Relaxed structures from a DFT study of Ti on Si's site at the Si core of the basal 90° Shockley partial in SiC (P63mc)

They can include metastable forms and reference structures, such as a clean host or a free molecule. Learned potentials proposed many of the starting structures, and made any amorphous part.

The defect in the dipole's cell (C448Si447Ti, charge +2), relaxed in r2SCAN:
896
Lattice="19.5304 -20.1947 -1.4829 17.7455 20.1947 1.5496 0 0 12.3107" pbc="T T T"
C 7.011 -2.977 -0.084
Si 5.333 -2.252 -0.101
C 19.098 -17.969 -0.025
Si 20.901 -17.344 -0.029
C 20.981 -15.45 -0.006
C 15.687 -15.422 0
Si 17.465 -14.798 0.001
Si 22.776 -14.828 -0.001
C 17.498 -12.906 0.018
C 22.814 -12.921 0.023
Si 15.736 -12.274 0.02
Si 21.042 -12.286 0.022
Si 26.389 -12.319 0.045
C 10.429 -10.414 0.026
C 15.736 -10.396 0.036
C 21.053 -10.39 0.039
C 26.399 -10.398 0.05
Si 13.964 -9.776 0.036
Si 19.273 -9.759 0.041
Si 24.62 -9.753 0.046
C 8.649 -7.949 0.006
Si 10.421 -7.353 0.038
C 31.811 -5.317 0.028
Si 6.935 -4.849 -0.032
Si 28.192 -4.607 0.046
C 33.726 -2.808 0.002
C 28.194 -2.608 0.033
Si 31.962 -2.153 -0.008
C 13.942 -7.899 0.052
C 19.253 -7.862 0.058
C 24.618 -7.831 0.059
C 29.974 -7.828 0.051
Si 15.697 -7.257 0.059
Si 21.024 -7.232 0.061
Si 26.401 -7.19 0.06
C 10.414 -5.505 0.062
C 15.647 -5.374 0.082
C 20.974 -5.337 0.078
C 26.391 -5.257 0.071
Si 12.14 -4.816 0.083
Si 17.394 -4.727 0.084
Si 22.741 -4.697 0.082
C 12.086 -2.932 0.129
C 17.282 -2.834 0.104
C 22.635 -2.796 0.104
Si 15.483 -2.218 0.118
Si 20.798 -2.19 0.103
Si 26.288 -2.127 0.099
C 15.261 -0.333 0.145
C 20.597 -0.302 0.12
Si 18.774 0.326 0.117
Si 24.047 0.424 0.123
Ti 28.56 0.387 0.09
Si 10.321 -2.406 0.155
C 26.108 -0.198 0.177
Si 13.429 0.28 0.194
C 9.898 -0.573 0.451
C 8.31 -0.557 1.101
C 4.436 -2.873 1.45
Si 7.891 -2.389 1.442
C 2.927 -0.317 1.418
Si 4.758 0.294 1.369
C 4.936 2.184 1.433
Si 6.778 2.767 1.439
Si 18.25 -17.329 1.52
C 23.655 -15.471 1.533
C 18.327 -15.439 1.536
Si 14.836 -14.772 1.542
Si 20.112 -14.81 1.537
Si 7.767 -7.345 1.538
C 7.78 -5.492 1.521
C 31.022 -2.78 1.549
Si 2.712 -2.212 1.455
Si 34.669 -2.186 1.537
C 29.744 -0.271 1.511
C 34.869 -0.29 1.504
Si 36.682 0.335 1.51
Si 31.479 0.397 1.487
C 31.587 2.277 1.534
Si 33.369 2.89 1.534
C 6.819 4.676 1.494
C 12.207 9.777 1.55
Si 10.431 10.431 1.543
C 15.8 12.311 1.532
C 21.1 12.286 1.535
Si 17.585 12.933 1.529
Si 22.872 12.891 1.535
Si 12.244 12.969 1.528
C 17.643 14.827 1.509
C 22.909 14.766 1.512
Si 14.1 15.484 1.508
Si 19.435 15.454 1.503
C 19.551 17.351 1.473
Si 17.809 17.997 1.477
C 14.855 -12.893 1.557
C 20.15 -12.912 1.557
C 25.488 -12.946 1.576
Si 13.093 -12.265 1.559
Si 18.384 -12.28 1.56
Si 23.712 -12.297 1.567
C 13.088 -10.403 1.571
C 18.389 -10.392 1.576
C 23.726 -10.389 1.581
Si 11.314 -9.801 1.568
Si 16.614 -9.763 1.578
Si 21.943 -9.756 1.582
Si 27.292 -9.755 1.592
C 11.303 -7.942 1.578
C 16.59 -7.874 1.595
C 21.932 -7.848 1.597
C 27.298 -7.822 1.597
Si 13.055 -7.295 1.593
Si 18.353 -7.242 1.599
Si 23.71 -7.213 1.6
Si 29.084 -7.187 1.591
C 13.021 -5.423 1.618
C 18.299 -5.354 1.618
C 23.675 -5.305 1.614
C 29.101 -5.246 1.584
Si 9.543 -4.914 1.602
Si 14.753 -4.751 1.625
Si 20.056 -4.715 1.62
Si 25.455 -4.652 1.617
Si 30.939 -4.682 1.572
C 19.942 -2.82 1.637
C 25.385 -2.728 1.636
Si 18.128 -2.202 1.643
Si 23.514 -2.166 1.638
Si 29.248 -2.115 1.571
Si 21.443 0.349 1.649
C 10.511 2.085 1.647
C 15.943 2.203 1.642
C 21.263 2.233 1.627
C 26.422 2.417 1.634
Si 12.305 2.769 1.644
Si 17.701 2.84 1.629
Si 22.988 2.893 1.634
Si 28.168 3.036 1.562
C 12.238 4.672 1.601
C 17.617 4.728 1.603
C 22.927 4.766 1.6
C 28.179 4.872 1.561
Si 8.627 5.285 1.56
Si 14.02 5.331 1.599
Si 19.377 5.37 1.598
Si 24.665 5.442 1.592
Si 29.951 5.459 1.555
C 8.636 7.218 1.554
C 13.993 7.24 1.576
C 19.341 7.26 1.578
C 24.646 7.304 1.575
C 29.954 7.321 1.568
Si 12.204 7.861 1.568
Si 17.558 7.882 1.575
Si 22.869 7.902 1.575
Si 28.182 7.928 1.569
C 17.551 9.773 1.556
C 22.858 9.77 1.561
Si 15.777 10.408 1.55
Si 21.089 10.402 1.555
Si 26.398 10.386 1.566
C 9.559 -3.085 1.666
C 14.655 -2.858 1.655
Si 12.869 -2.259 1.677
C 17.93 -0.316 1.655
C 23.315 -0.274 1.666
Si 16.109 0.31 1.673
C 12.58 -0.377 1.759
Si 26.626 0.598 1.829
Si 10.706 0.186 1.891
Si 7.492 0.208 2.748
C 5.617 -0.358 2.879
Si 28.953 0.562 2.907
Si 6.935 -4.849 3.046
C 7.011 -2.977 2.994
Si 5.332 -2.252 2.976
C 32.268 -0.267 3.032
Si 2.072 0.322 2.966
C 7.685 2.106 2.968
C 2.237 2.214 2.988
Si 4.055 2.826 2.98
Si 5.93 5.331 3.035
C 14.975 14.842 3.049
C 20.288 14.81 3.047
Si 22.07 15.425 3.042
Si 16.78 15.466 3.045
C 16.892 17.365 3.021
C 19.102 -17.969 3.056
Si 20.902 -17.344 3.051
C 20.982 -15.45 3.072
C 15.688 -15.423 3.076
Si 17.465 -14.798 3.078
Si 22.776 -14.827 3.077
C 17.499 -12.906 3.095
C 22.814 -12.921 3.101
Si 15.738 -12.272 3.098
Si 21.042 -12.286 3.1
Si 26.389 -12.319 3.123
C 10.429 -10.411 3.105
C 15.736 -10.395 3.113
C 21.053 -10.39 3.117
C 26.399 -10.398 3.127
Si 13.964 -9.775 3.114
Si 19.273 -9.759 3.119
Si 24.62 -9.753 3.124
C 8.649 -7.948 3.083
C 13.942 -7.898 3.13
C 19.253 -7.861 3.135
C 24.617 -7.831 3.136
C 29.975 -7.83 3.131
Si 10.421 -7.353 3.116
Si 15.697 -7.257 3.137
Si 21.024 -7.232 3.138
Si 26.4 -7.188 3.138
C 10.414 -5.506 3.139
C 26.388 -5.258 3.147
C 31.818 -5.323 3.114
Si 28.187 -4.602 3.124
C 33.743 -2.816 3.085
C 28.186 -2.623 3.102
Si 31.986 -2.158 3.08
Si 34.06 0.351 3.055
C 34.207 2.241 3.069
C 29.001 2.393 3.082
Si 9.545 2.692 3.138
Si 30.78 2.954 3.078
C 9.528 4.626 3.117
C 14.937 4.71 3.143
C 20.279 4.74 3.139
C 25.547 4.844 3.135
C 30.809 4.818 3.09
Si 11.321 5.295 3.131
Si 16.709 5.355 3.138
Si 22.028 5.391 3.137
Si 27.301 5.482 3.106
C 11.311 7.219 3.109
C 16.673 7.253 3.116
C 21.998 7.272 3.117
C 27.296 7.333 3.107
Si 9.531 7.861 3.094
Si 14.885 7.873 3.112
Si 20.219 7.889 3.114
Si 25.52 7.923 3.113
C 9.538 9.786 3.082
C 14.883 9.773 3.092
C 20.208 9.77 3.096
C 25.511 9.778 3.106
Si 13.106 10.413 3.086
Si 18.438 10.406 3.091
Si 23.737 10.393 3.098
C 13.127 12.329 3.071
C 18.457 12.302 3.071
C 23.74 12.263 3.079
Si 14.921 12.943 3.068
Si 20.234 12.922 3.069
C 15.647 -5.374 3.159
C 20.975 -5.336 3.154
Si 12.14 -4.816 3.161
Si 17.394 -4.727 3.161
Si 22.742 -4.695 3.157
C 12.086 -2.932 3.207
C 17.282 -2.834 3.18
C 22.639 -2.793 3.171
Si 10.321 -2.406 3.233
Si 15.483 -2.218 3.194
Si 20.802 -2.19 3.173
Si 26.266 -2.094 3.19
C 15.26 -0.333 3.22
C 20.609 -0.302 3.182
Si 18.78 0.326 3.185
Si 24.09 0.39 3.242
C 13.248 2.171 3.195
C 18.613 2.216 3.169
C 23.875 2.268 3.174
Si 15.02 2.819 3.176
Si 20.357 2.857 3.165
Si 25.563 2.997 3.181
C 25.945 -0.212 3.334
Si 13.429 0.279 3.27
C 9.898 -0.573 3.529
C 8.31 -0.557 4.178
Si 4.757 0.294 4.447
C 4.435 -2.873 4.528
Si 7.891 -2.389 4.519
Si 2.711 -2.212 4.534
C 2.925 -0.316 4.498
C 29.622 -0.202 4.461
Si 31.436 0.389 4.548
C 4.936 2.184 4.511
Si 6.777 2.767 4.517
C 18 19.893 4.533
Si 18.246 -17.33 4.597
C 23.655 -15.471 4.612
C 18.326 -15.44 4.614
Si 14.836 -14.771 4.618
Si 20.111 -14.811 4.615
C 14.857 -12.892 4.634
C 20.15 -12.912 4.635
Si 13.094 -12.265 4.636
Si 18.384 -12.281 4.638
Si 23.712 -12.298 4.645
C 13.088 -10.403 4.65
Si 11.314 -9.802 4.647
Si 7.767 -7.345 4.616
C 7.78 -5.492 4.599
Si 30.93 -4.67 4.649
C 31.003 -2.763 4.624
Si 34.676 -2.187 4.619
Si 29.218 -2.071 4.611
C 34.886 -0.292 4.597
Si 36.689 0.335 4.596
C 31.587 2.275 4.603
Si 33.368 2.887 4.609
Si 28.165 3.038 4.638
C 6.819 4.676 4.572
C 28.178 4.876 4.632
Si 8.627 5.285 4.638
Si 29.95 5.461 4.633
C 8.636 7.218 4.632
C 29.954 7.324 4.645
Si 12.205 7.861 4.646
Si 28.181 7.931 4.647
C 12.208 9.777 4.628
C 17.551 9.773 4.633
C 22.856 9.772 4.639
Si 10.432 10.431 4.621
Si 15.777 10.407 4.628
Si 21.088 10.402 4.632
Si 26.398 10.387 4.644
C 15.8 12.311 4.61
C 21.099 12.287 4.612
Si 17.585 12.933 4.607
Si 22.871 12.892 4.613
Si 12.246 12.965 4.61
C 17.643 14.826 4.587
C 22.908 14.767 4.59
Si 14.106 15.479 4.589
Si 19.436 15.454 4.581
C 19.552 17.351 4.551
Si 17.81 17.996 4.556
C 25.487 -12.946 4.654
C 18.389 -10.393 4.654
C 23.725 -10.39 4.659
Si 16.614 -9.763 4.656
Si 21.943 -9.756 4.659
Si 27.292 -9.754 4.669
C 11.303 -7.943 4.656
C 16.59 -7.874 4.673
C 21.93 -7.85 4.674
C 27.297 -7.822 4.674
Si 13.055 -7.295 4.671
Si 18.353 -7.242 4.677
Si 23.707 -7.214 4.677
Si 29.083 -7.184 4.669
C 13.021 -5.423 4.696
C 18.299 -5.353 4.695
C 23.67 -5.309 4.691
C 29.097 -5.244 4.66
Si 9.543 -4.914 4.68
Si 14.754 -4.751 4.703
Si 20.056 -4.715 4.696
Si 25.448 -4.654 4.693
C 9.559 -3.085 4.744
C 14.655 -2.858 4.732
C 19.943 -2.819 4.71
C 25.364 -2.744 4.713
Si 18.129 -2.201 4.717
Si 23.497 -2.162 4.716
C 17.932 -0.315 4.726
C 23.247 -0.279 4.746
Si 16.11 0.311 4.747
Si 21.429 0.344 4.726
C 10.512 2.085 4.725
C 15.942 2.203 4.719
C 21.252 2.232 4.705
C 26.431 2.397 4.71
Si 12.305 2.769 4.721
Si 17.701 2.84 4.705
Si 22.981 2.887 4.708
C 12.238 4.672 4.679
C 17.617 4.727 4.68
C 22.922 4.766 4.678
Si 14.021 5.331 4.676
Si 19.377 5.37 4.675
Si 24.658 5.448 4.671
C 13.993 7.239 4.653
C 19.341 7.26 4.655
C 24.643 7.31 4.654
Si 17.558 7.882 4.652
Si 22.867 7.904 4.653
Si 12.869 -2.259 4.755
C 12.581 -0.377 4.837
Si 10.706 0.186 4.968
Si 26.646 0.561 4.961
Si 7.492 0.208 5.826
Si 28.829 0.562 5.944
C 5.618 -0.359 5.957
Si 2.07 0.322 6.048
C 7.685 2.106 6.046
C 19.094 -17.969 6.136
Si 20.898 -17.345 6.129
Si 6.935 -4.849 6.123
C 7.011 -2.977 6.072
Si 5.333 -2.252 6.054
C 32.233 -0.266 6.098
Si 34.037 0.351 6.127
C 2.237 2.214 6.068
C 34.202 2.24 6.146
C 29.012 2.404 6.144
Si 4.054 2.826 6.059
Si 30.772 2.953 6.147
Si 5.93 5.33 6.113
C 18.457 12.302 6.15
Si 14.922 12.942 6.147
Si 20.234 12.922 6.147
C 14.977 14.84 6.131
C 20.288 14.81 6.125
Si 22.07 15.425 6.121
Si 16.781 15.465 6.124
C 16.896 17.363 6.102
C 20.98 -15.451 6.151
C 15.686 -15.424 6.153
Si 17.463 -14.799 6.155
Si 22.775 -14.828 6.154
C 17.498 -12.907 6.173
C 22.813 -12.922 6.178
Si 15.737 -12.273 6.176
Si 21.041 -12.287 6.178
Si 26.389 -12.319 6.2
C 10.429 -10.414 6.183
C 15.736 -10.395 6.192
C 21.052 -10.391 6.194
C 26.399 -10.398 6.205
Si 13.964 -9.776 6.192
Si 19.273 -9.76 6.196
Si 24.619 -9.753 6.202
C 8.649 -7.949 6.161
C 13.943 -7.899 6.208
C 19.252 -7.862 6.213
C 24.616 -7.832 6.214
C 29.974 -7.829 6.208
Si 10.421 -7.353 6.194
Si 15.698 -7.257 6.215
Si 21.022 -7.233 6.216
Si 26.399 -7.188 6.215
C 10.414 -5.506 6.217
C 15.648 -5.373 6.237
C 20.971 -5.338 6.232
C 26.384 -5.261 6.224
C 31.813 -5.319 6.19
Si 12.14 -4.816 6.239
Si 17.394 -4.727 6.238
Si 22.737 -4.698 6.233
Si 28.179 -4.59 6.194
C 22.626 -2.8 6.249
C 33.733 -2.812 6.161
C 28.167 -2.606 6.165
Si 31.97 -2.157 6.154
C 18.607 2.217 6.247
C 23.863 2.263 6.248
Si 9.545 2.692 6.216
Si 20.351 2.857 6.24
Si 25.558 2.989 6.236
C 9.528 4.626 6.195
C 14.938 4.71 6.221
C 20.276 4.74 6.217
C 25.543 4.842 6.208
C 30.812 4.82 6.164
Si 11.321 5.295 6.208
Si 16.709 5.355 6.215
Si 22.026 5.391 6.212
Si 27.298 5.479 6.178
C 11.311 7.219 6.186
C 16.673 7.253 6.194
C 21.997 7.273 6.195
C 27.294 7.333 6.184
Si 9.531 7.861 6.171
Si 14.885 7.872 6.19
Si 20.218 7.889 6.192
Si 25.519 7.924 6.19
C 9.538 9.786 6.16
C 14.883 9.772 6.171
C 20.208 9.771 6.174
C 25.511 9.779 6.184
Si 13.106 10.413 6.165
Si 18.437 10.407 6.169
Si 23.737 10.393 6.175
C 13.128 12.326 6.151
C 23.74 12.263 6.157
C 12.086 -2.932 6.285
C 17.284 -2.833 6.258
Si 10.322 -2.406 6.311
Si 15.484 -2.218 6.272
Si 20.794 -2.188 6.251
Si 26.226 -2.088 6.261
C 15.263 -0.333 6.298
C 20.582 -0.303 6.259
Si 13.43 0.28 6.348
Si 18.77 0.326 6.263
Si 24.036 0.374 6.308
C 13.249 2.171 6.272
Si 15.02 2.819 6.254
C 25.82 -0.23 6.403
C 9.899 -0.573 6.607
C 8.311 -0.557 7.256
C 29.612 -0.202 7.491
Si 4.759 0.294 7.525
C 4.436 -2.873 7.606
Si 7.891 -2.389 7.597
Si 2.713 -2.212 7.611
C 2.928 -0.317 7.575
Si 31.398 0.389 7.616
C 4.936 2.184 7.589
Si 6.778 2.767 7.595
C 6.819 4.676 7.65
C 19.551 17.351 7.631
Si 17.809 17.997 7.636
C 17.998 19.893 7.619
Si 18.237 -17.332 7.677
C 23.655 -15.471 7.689
C 18.322 -15.442 7.692
Si 14.831 -14.774 7.694
Si 20.108 -14.812 7.693
C 14.855 -12.895 7.712
C 20.149 -12.913 7.713
C 25.487 -12.946 7.732
Si 13.092 -12.27 7.714
Si 18.383 -12.282 7.715
Si 23.712 -12.298 7.722
C 13.088 -10.406 7.728
C 18.388 -10.393 7.732
C 23.725 -10.39 7.737
Si 11.314 -9.803 7.724
Si 16.614 -9.763 7.734
Si 21.942 -9.757 7.737
Si 27.292 -9.754 7.747
C 11.303 -7.944 7.733
Si 7.768 -7.346 7.694
Si 13.055 -7.295 7.748
Si 29.08 -7.181 7.744
C 7.78 -5.492 7.677
C 29.091 -5.241 7.734
Si 30.924 -4.666 7.725
C 30.99 -2.762 7.7
Si 34.662 -2.185 7.697
Si 29.205 -2.062 7.667
C 34.851 -0.289 7.68
Si 36.672 0.336 7.677
C 31.582 2.274 7.675
Si 33.359 2.885 7.685
Si 28.164 3.034 7.689
C 28.177 4.873 7.706
Si 8.627 5.285 7.716
Si 24.658 5.445 7.743
Si 29.949 5.458 7.706
C 8.636 7.218 7.71
C 13.993 7.239 7.731
C 19.341 7.26 7.733
C 24.643 7.307 7.732
C 29.954 7.322 7.721
Si 12.205 7.861 7.724
Si 17.558 7.882 7.73
Si 22.867 7.903 7.731
Si 28.181 7.926 7.725
C 12.208 9.777 7.706
C 17.551 9.773 7.711
C 22.857 9.771 7.716
Si 10.431 10.431 7.699
Si 15.777 10.408 7.707
Si 21.088 10.402 7.71
Si 26.398 10.386 7.722
C 15.8 12.311 7.689
C 21.1 12.287 7.69
Si 17.585 12.933 7.686
Si 22.872 12.892 7.691
Si 12.244 12.969 7.687
C 17.643 14.826 7.667
C 22.908 14.766 7.668
Si 14.102 15.482 7.666
Si 19.435 15.454 7.66
C 16.59 -7.874 7.751
C 21.928 -7.851 7.752
C 27.296 -7.822 7.752
Si 18.353 -7.242 7.755
Si 23.705 -7.217 7.755
C 13.021 -5.422 7.773
C 18.299 -5.353 7.774
C 23.664 -5.313 7.769
Si 9.543 -4.915 7.757
Si 14.754 -4.75 7.78
Si 20.056 -4.714 7.775
Si 25.441 -4.663 7.767
C 9.559 -3.085 7.821
C 14.656 -2.858 7.81
C 19.943 -2.818 7.793
C 25.344 -2.76 7.789
Si 12.87 -2.259 7.833
Si 18.128 -2.2 7.798
Si 23.479 -2.166 7.792
C 17.93 -0.314 7.809
C 23.191 -0.284 7.819
Si 16.109 0.311 7.828
Si 21.398 0.343 7.803
C 10.512 2.085 7.802
C 15.941 2.203 7.798
C 21.245 2.232 7.783
C 26.423 2.398 7.766
Si 12.305 2.769 7.799
Si 17.699 2.84 7.784
Si 22.973 2.89 7.773
C 12.239 4.672 7.756
C 17.616 4.727 7.759
C 22.92 4.767 7.754
Si 14.021 5.331 7.754
Si 19.376 5.37 7.753
C 12.582 -0.376 7.914
Si 26.603 0.552 7.949
Si 10.707 0.186 8.046
Si 7.493 0.208 8.904
C 5.619 -0.359 9.034
Si 28.786 0.545 8.956
C 7.012 -2.977 9.149
Si 5.333 -2.252 9.132
Si 2.07 0.322 9.123
C 7.685 2.105 9.123
C 2.236 2.213 9.145
Si 4.054 2.826 9.136
C 19.095 -17.969 9.21
Si 20.899 -17.345 9.205
C 20.98 -15.451 9.228
C 15.68 -15.425 9.232
Si 17.46 -14.8 9.234
Si 22.775 -14.828 9.232
C 8.649 -7.949 9.239
Si 6.935 -4.849 9.201
C 33.717 -2.803 9.24
C 28.148 -2.616 9.234
Si 31.946 -2.148 9.232
C 32.158 -0.254 9.202
Si 34.001 0.355 9.217
C 34.186 2.24 9.227
C 29.001 2.381 9.202
Si 30.761 2.947 9.213
C 30.807 4.814 9.239
Si 5.93 5.33 9.19
Si 9.531 7.861 9.249
C 9.537 9.786 9.238
C 14.883 9.773 9.248
Si 13.106 10.414 9.243
Si 18.438 10.407 9.247
C 13.126 12.329 9.229
C 18.458 12.302 9.227
C 23.74 12.262 9.235
Si 14.921 12.944 9.225
Si 20.235 12.922 9.225
C 14.973 14.843 9.209
C 20.289 14.81 9.203
Si 22.071 15.425 9.198
Si 16.778 15.467 9.202
C 16.887 17.367 9.18
C 17.496 -12.908 9.251
C 22.813 -12.922 9.256
Si 15.736 -12.275 9.253
Si 21.041 -12.287 9.255
Si 26.389 -12.319 9.278
C 10.43 -10.416 9.26
C 15.736 -10.397 9.269
C 21.052 -10.391 9.272
C 26.399 -10.398 9.283
Si 13.964 -9.776 9.269
Si 19.273 -9.76 9.274
Si 24.619 -9.753 9.279
C 13.943 -7.899 9.285
C 19.252 -7.862 9.291
C 24.615 -7.833 9.291
C 29.973 -7.827 9.285
Si 10.421 -7.353 9.271
Si 15.698 -7.257 9.293
Si 21.023 -7.233 9.294
Si 26.397 -7.19 9.292
C 10.414 -5.506 9.295
C 15.648 -5.373 9.315
C 20.972 -5.337 9.311
C 26.38 -5.262 9.302
C 31.807 -5.313 9.268
Si 12.14 -4.816 9.316
Si 17.394 -4.727 9.317
Si 22.739 -4.698 9.314
Si 28.173 -4.595 9.266
C 17.284 -2.833 9.337
C 22.63 -2.796 9.338
Si 20.794 -2.187 9.335
Si 26.217 -2.115 9.319
Si 18.769 0.326 9.349
Si 23.979 0.379 9.349
C 18.607 2.217 9.328
C 23.86 2.267 9.318
Si 9.545 2.692 9.293
Si 15.02 2.819 9.333
Si 20.351 2.858 9.318
Si 25.555 2.994 9.281
C 9.528 4.626 9.273
C 14.938 4.71 9.299
C 20.277 4.741 9.297
C 25.544 4.838 9.285
Si 11.321 5.295 9.286
Si 16.709 5.355 9.293
Si 22.025 5.392 9.289
Si 27.305 5.464 9.257
C 11.311 7.219 9.264
C 16.673 7.253 9.272
C 21.997 7.272 9.273
C 27.297 7.321 9.265
Si 14.885 7.873 9.267
Si 20.218 7.889 9.269
Si 25.522 7.919 9.269
C 20.208 9.77 9.252
C 25.513 9.775 9.261
Si 23.738 10.391 9.253
C 12.086 -2.932 9.362
Si 10.322 -2.406 9.388
Si 15.484 -2.218 9.35
C 15.262 -0.333 9.377
C 20.584 -0.301 9.351
C 25.762 -0.253 9.396
Si 13.43 0.28 9.426
C 13.248 2.171 9.351
C 9.899 -0.573 9.684
C 8.311 -0.557 10.334
C 29.381 -0.186 10.597
Si 4.759 0.293 10.602
C 4.436 -2.873 10.683
Si 7.891 -2.389 10.675
Si 2.712 -2.212 10.688
Si 29.168 -2.07 10.743
C 2.928 -0.317 10.651
C 34.863 -0.29 10.742
Si 36.677 0.335 10.746
Si 31.313 0.418 10.731
C 4.936 2.184 10.666
Si 6.778 2.767 10.672
C 6.819 4.676 10.727
C 17.643 14.827 10.743
C 22.909 14.766 10.746
Si 14.095 15.487 10.743
Si 19.435 15.454 10.737
C 19.55 17.352 10.707
Si 17.808 17.997 10.712
C 17.998 19.893 10.691
Si 18.242 -17.331 10.751
C 23.655 -15.471 10.766
C 18.323 -15.441 10.769
Si 14.831 -14.777 10.775
Si 20.109 -14.811 10.77
C 14.853 -12.897 10.79
C 20.149 -12.913 10.791
C 25.487 -12.946 10.809
Si 13.091 -12.27 10.791
Si 18.383 -12.281 10.793
Si 23.712 -12.298 10.8
C 13.087 -10.406 10.804
C 18.389 -10.393 10.809
C 23.725 -10.39 10.815
Si 11.314 -9.802 10.801
Si 16.614 -9.763 10.811
Si 21.943 -9.756 10.815
Si 27.292 -9.755 10.825
C 11.303 -7.943 10.811
C 16.59 -7.874 10.829
C 21.93 -7.849 10.83
C 27.296 -7.822 10.829
Si 7.768 -7.346 10.771
Si 13.055 -7.295 10.826
Si 18.353 -7.242 10.832
Si 23.708 -7.215 10.833
Si 29.08 -7.183 10.822
C 7.78 -5.492 10.754
C 23.67 -5.308 10.849
C 29.089 -5.238 10.811
Si 9.543 -4.915 10.835
Si 30.918 -4.66 10.801
C 30.97 -2.741 10.779
Si 34.664 -2.184 10.77
C 31.552 2.284 10.763
C 26.427 2.376 10.833
Si 22.977 2.897 10.848
Si 33.347 2.886 10.766
Si 28.192 2.975 10.773
C 12.238 4.672 10.834
C 17.617 4.728 10.837
C 22.923 4.769 10.832
C 28.179 4.831 10.791
Si 8.627 5.285 10.793
Si 14.021 5.331 10.832
Si 19.377 5.37 10.831
Si 24.661 5.443 10.821
Si 29.948 5.444 10.786
C 8.636 7.218 10.787
C 13.993 7.239 10.809
C 19.341 7.26 10.811
C 24.644 7.305 10.81
C 29.951 7.311 10.801
Si 12.204 7.862 10.801
Si 17.558 7.882 10.808
Si 22.868 7.902 10.809
Si 28.182 7.926 10.802
C 12.207 9.777 10.783
C 17.551 9.773 10.789
C 22.858 9.77 10.794
Si 10.431 10.432 10.776
Si 15.777 10.408 10.784
Si 21.089 10.402 10.788
Si 26.399 10.385 10.799
C 15.8 12.311 10.766
C 21.1 12.286 10.768
Si 17.585 12.933 10.763
Si 22.872 12.891 10.769
Si 12.242 12.972 10.765
C 13.021 -5.423 10.851
C 18.299 -5.353 10.852
Si 14.754 -4.751 10.858
Si 20.056 -4.715 10.854
Si 25.449 -4.659 10.85
C 9.559 -3.085 10.899
C 14.655 -2.858 10.888
C 19.942 -2.819 10.873
C 25.369 -2.741 10.881
Si 12.869 -2.259 10.91
Si 18.128 -2.201 10.877
Si 23.493 -2.166 10.88
C 17.93 -0.315 10.891
C 23.239 -0.275 10.916
Si 16.109 0.311 10.908
Si 21.412 0.346 10.893
Si 26.393 0.569 10.854
C 10.512 2.085 10.88
C 15.942 2.203 10.876
C 21.253 2.234 10.862
Si 12.305 2.769 10.877
Si 17.7 2.84 10.863
C 12.581 -0.376 10.992
Si 10.706 0.186 11.123
Si 7.493 0.208 11.981
C 5.619 -0.359 12.112
C 32.204 -0.26 12.239
Si 2.071 0.322 12.199
C 7.685 2.105 12.201
C 2.237 2.213 12.221
Si 4.055 2.826 12.213
Si 34.027 0.354 12.271
C 34.193 2.241 12.299
C 28.989 2.354 12.338
Si 30.755 2.936 12.316
C 30.803 4.807 12.327
Si 5.93 5.33 12.268
Si 27.309 5.468 12.332
C 11.311 7.219 12.342
C 16.672 7.253 12.35
C 27.298 7.323 12.338
Si 9.531 7.861 12.326
Si 14.884 7.873 12.345
Si 20.218 7.889 12.347
Si 25.522 7.919 12.345
C 9.537 9.786 12.315
C 14.883 9.773 12.326
C 20.208 9.77 12.33
C 25.513 9.775 12.339
Si 13.106 10.414 12.319
Si 18.438 10.406 12.324
Si 23.738 10.391 12.331
C 13.127 12.328 12.304
C 18.458 12.302 12.304
C 23.74 12.262 12.312
Si 14.921 12.944 12.301
Si 20.235 12.922 12.302
C 14.973 14.844 12.283
C 20.289 14.81 12.28
Si 22.071 15.425 12.276
Si 16.778 15.467 12.278
C 16.888 17.366 12.255
C 13.248 2.171 12.428
C 18.612 2.217 12.405
C 23.876 2.28 12.396
Si 9.545 2.692 12.371
Si 15.02 2.819 12.41
Si 20.356 2.859 12.398
Si 25.571 2.992 12.398
C 9.528 4.626 12.35
C 14.937 4.71 12.377
C 20.279 4.741 12.374
C 25.552 4.835 12.358
Si 11.321 5.295 12.364
Si 16.709 5.356 12.371
Si 22.028 5.391 12.369
C 21.997 7.271 12.35
C 18 19.893 13.764
